Relaxed surfaces of MoSi7Se8S8 (P1)

Miller indices refer to the conventional cell with roughly a = 6.7 Å, b = 7.7 Å, c = 12.4 Å, alpha = 90.0°, beta = 108.2°, gamma = 90.0°. A slab's termination, or an adsorbate's site, needn't be the most stable one. Unless it was free, the lattice is the bulk crystal's, which may come from another functional.

A (100) slab (2 Mo, 16 S, 16 Se and 14 Si atoms, net moment 4 μB), relaxed in r2SCAN+rVV10 with the first 24 atoms held:
48
Lattice="7.6706 0 0 -0.0464 12.5228 0 0 0 24.4615" pbc="T T F"
Si 2.942 1.509 9.823
Si 1.14 4.568 9.826
Si 2.999 7.611 9.889
Mo 1.171 10.847 9.867
S 4.807 0.585 10.339
S 6.92 3.699 10.339
S 6.757 9.959 10.313
S 4.883 6.713 10.36
Se 3.009 3.613 10.703
Se 1.12 6.661 10.743
Se 1.09 0.559 10.76
Se 3.068 9.685 10.823
Se 5.107 2.357 13.639
Se 6.907 5.506 13.658
Se 4.979 8.655 13.65
Se 6.879 11.758 13.665
S 1.009 8.486 13.943
S 1.149 2.212 14.043
S 3.154 11.644 14.04
S 3.226 5.317 14.102
Si 6.817 7.622 14.538
Si 6.927 1.349 14.556
Si 5.123 4.444 14.574
Si 5.035 10.755 14.555
Se 6.788 1.45 7.315
Se 4.969 4.571 7.284
Se 6.757 7.728 7.294
Se 4.83 10.88 7.29
S 0.861 10.685 7.596
S 3.059 1.33 7.695
S 1.005 4.416 7.696
S 3.087 7.519 7.756
Si 4.945 0.448 8.205
Si 6.781 3.557 8.207
Si 4.988 6.654 8.224
Si 6.661 9.836 8.186
Si 1.284 2.36 16.175
Si 3.136 5.402 16.24
Mo 1.336 8.632 16.216
Si 3.03 11.822 16.17
S 7.063 1.494 16.687
S 5.022 4.503 16.706
S 6.911 7.762 16.659
S 4.899 10.908 16.687
Se 3.144 1.397 17.057
Se 1.259 4.447 17.099
Se 1.187 10.861 17.114
Se 3.218 7.46 17.202
